Relaxed crystal structures

Gd3Y3Fe23 (R3m), relaxed in r2SCAN:
{"group": "R3m", "cell": {"a": 8.578, "c": 21.014}, "sites": [["Gd", "9b", 0.1391, 0.8609, 0], ["Y", "9b", 0.1927, 0.8073, 0.5268], ["Fe", "3a", 0, 0, 0.1073], ["Fe", "3a", 0, 0, 0.3074], ["Fe", "3a", 0, 0, 0.4306], ["Fe", "3a", 0, 0, 0.5533], ["Fe", "3a", 0, 0, 0.754], ["Fe", "9b", 0.0976, 0.9024, 0.6558], ["Fe", "9b", 0.1638, 0.8362, 0.3894], ["Fe", "9b", 0.1659, 0.8341, 0.7643], ["Fe", "9b", 0.1669, 0.8331, 0.2633], ["Fe", "9b", 0.1695, 0.8305, 0.1379], ["Fe", "9b", 0.2353, 0.7647, 0.8714]]}

Ba2GdO4 (I4/mmm), relaxed in r2SCAN:
{"group": "I4/mmm", "cell": {"a": 4.391, "c": 13.448}, "sites": [["Ba", "4e", 0, 0, 0.3551], ["Gd", "2a", 0, 0, 0], ["O", "4c", 0, 0.5, 0], ["O", "4e", 0, 0, 0.1676]]}
